Relaxed structures from a DFT study of Zn on Ga's site next to a vacancy of N in GaN (P63mc)

They can include metastable forms, forms that only their symmetry keeps from distorting, and reference structures, such as a clean host or a free molecule. Many lattices were held, and may come from another functional. Learned potentials proposed many of the starting structures, and made any amorphous part.

A supercell with the defect (77 Ga, 77 N and 1 Zn atoms, charge +2), relaxed in r2SCAN:
155
Lattice="11.1438 -2.7574 5.1846 -1.592 -8.2721 10.3692 6.3679 -5.5148 -10.3692" pbc="T T T"
N 7.966 -6.431 -8.398
Ga 6.365 -7.356 -7.786
N 6.36 -7.359 -5.83
N 9.566 -7.365 -5.828
N 12.736 -7.352 -5.809
N 4.76 -4.599 -5.834
Ga 6.374 -9.193 -5.185
Ga 7.964 -6.479 -5.249
Ga 4.772 -6.435 -5.189
Ga 11.149 -6.437 -5.186
N 6.368 -9.194 -3.23
N 9.549 -9.192 -3.226
N 12.739 -9.192 -3.235
N 15.92 -9.193 -3.231
N 7.958 -6.455 -3.237
N 4.776 -6.437 -3.241
N 11.139 -6.432 -3.227
N 3.177 -3.673 -3.241
N 6.336 -3.656 -3.247
Ga 7.946 -4.587 -3.064
Ga 4.769 -10.109 -2.596
Ga 7.959 -10.114 -2.593
Ga 11.152 -10.112 -2.602
Ga 14.328 -10.11 -2.592
Ga 6.347 -7.361 -2.612
Ga 9.563 -7.363 -2.61
Ga 12.738 -7.359 -2.597
Ga 15.911 -7.357 -2.604
Ga 4.752 -4.607 -2.592
N 6.347 -7.36 -0.652
N 4.727 -4.641 -0.673
N 6.367 -12.868 -0.633
N 4.762 -10.125 -0.643
N 7.959 -10.104 -0.634
N 11.161 -10.113 -0.647
N 14.33 -10.103 -0.642
N 3.179 -7.366 -0.64
N 9.561 -7.348 -0.648
N 12.725 -7.349 -0.642
N 11.149 -4.605 -0.646
N 3.189 -1.839 -0.635
Ga 4.775 -11.961 0.013
Ga 7.956 -11.951 0.008
Ga 11.155 -11.955 -0.003
Ga 14.327 -11.935 0.003
Ga 6.339 -9.245 0.003
Ga 9.58 -9.246 0.004
Ga 12.745 -9.188 0.002
Ga 4.748 -6.428 0.013
Ga 11.158 -6.441 0.024
Ga 14.318 -6.435 -0.003
Ga 3.163 -3.687 -0.005
Ga 1.603 -0.917 0.015
Ga 7.948 -6.801 0.127
Zn 6.084 -3.513 0.109
N 9.56 -14.709 1.949
N 11.146 -11.946 1.949
N 3.181 -9.19 1.949
N 6.368 -9.185 1.949
N 9.557 -9.185 1.949
N 4.778 -11.949 1.968
N 7.959 -11.946 1.967
N 14.328 -11.948 1.953
N 12.737 -9.191 1.952
N 1.59 -6.433 1.952
N 4.77 -6.436 1.958
N 7.962 -6.443 1.966
N 11.144 -6.433 1.962
N 3.188 -3.684 1.95
N 6.375 -3.683 2.018
N 9.563 -3.675 1.971
Ga 6.37 -12.867 2.601
Ga 9.561 -12.872 2.58
Ga 12.734 -12.861 2.595
Ga 4.768 -10.104 2.584
Ga 7.963 -10.103 2.585
Ga 11.151 -10.114 2.595
Ga 14.325 -10.112 2.593
Ga 3.174 -7.354 2.593
Ga 6.33 -7.358 2.623
Ga 9.58 -7.364 2.627
Ga 12.744 -7.36 2.597
Ga 1.594 -4.596 2.593
Ga 4.774 -4.602 2.612
Ga 7.945 -4.588 2.596
Ga 11.174 -4.613 2.63
Ga 3.197 -1.847 2.581
Ga 6.373 -1.836 2.611
N 9.565 -12.873 4.54
N 12.735 -12.873 4.545
N 1.603 -10.115 4.537
N 4.778 -10.091 4.536
N 7.966 -10.093 4.538
N 11.142 -10.112 4.546
N 3.181 -7.35 4.545
N 12.72 -7.358 4.543
N 1.592 -4.595 4.547
N 7.971 -4.601 4.54
N 14.326 -15.628 4.56
N 6.367 -12.864 4.594
N 9.551 -7.351 4.558
N 6.368 -7.349 4.555
N 4.776 -4.603 4.561
N 11.151 -4.594 4.562
Ga 4.729 -11.92 5.126
Ga 8.002 -11.924 5.124
Ga 12.729 -14.705 5.192
Ga 14.318 -11.952 5.183
Ga 11.154 -11.949 5.183
Ga 3.187 -9.18 5.186
Ga 6.372 -9.184 5.185
Ga 9.561 -9.188 5.191
Ga 12.735 -9.194 5.184
Ga 1.598 -6.429 5.187
Ga 4.77 -6.436 5.196
Ga 7.959 -6.43 5.195
Ga 11.145 -6.436 5.197
Ga 3.188 -3.689 5.185
Ga 6.372 -3.682 5.18
Ga 9.553 -3.681 5.192
N 12.731 -14.705 7.14
N 7.977 -11.935 7.134
N 11.142 -11.948 7.139
N 3.179 -9.186 7.132
N 6.372 -9.189 7.131
N 9.553 -9.19 7.142
N 1.589 -6.433 7.139
N 4.776 -6.437 7.144
N 7.96 -6.432 7.14
N 11.147 -6.435 7.142
Ga 9.566 -12.875 7.761
Ga 12.739 -12.869 7.768
Ga 1.601 -10.113 7.783
Ga 4.775 -10.081 7.78
Ga 7.957 -10.087 7.762
Ga 11.147 -10.107 7.772
Ga 0.005 -7.351 7.785
Ga 3.182 -7.348 7.779
Ga 6.37 -7.348 7.781
Ga 9.552 -7.345 7.771
N 7.959 -10.091 9.721
N 11.142 -10.109 9.731
N 4.794 -10.044 9.699
N 3.18 -7.334 9.732
N 6.383 -7.345 9.731
N 9.552 -7.336 9.725
Ga 11.205 -11.937 10.376
Ga 3.184 -9.168 10.363
Ga 6.353 -9.174 10.384
Ga 9.588 -9.139 10.375
Ga 8.276 -11.756 10.501
N 11.144 -11.949 12.322
N 6.37 -9.189 12.33
N 9.551 -9.196 12.322
Ga 7.952 -10.074 12.996
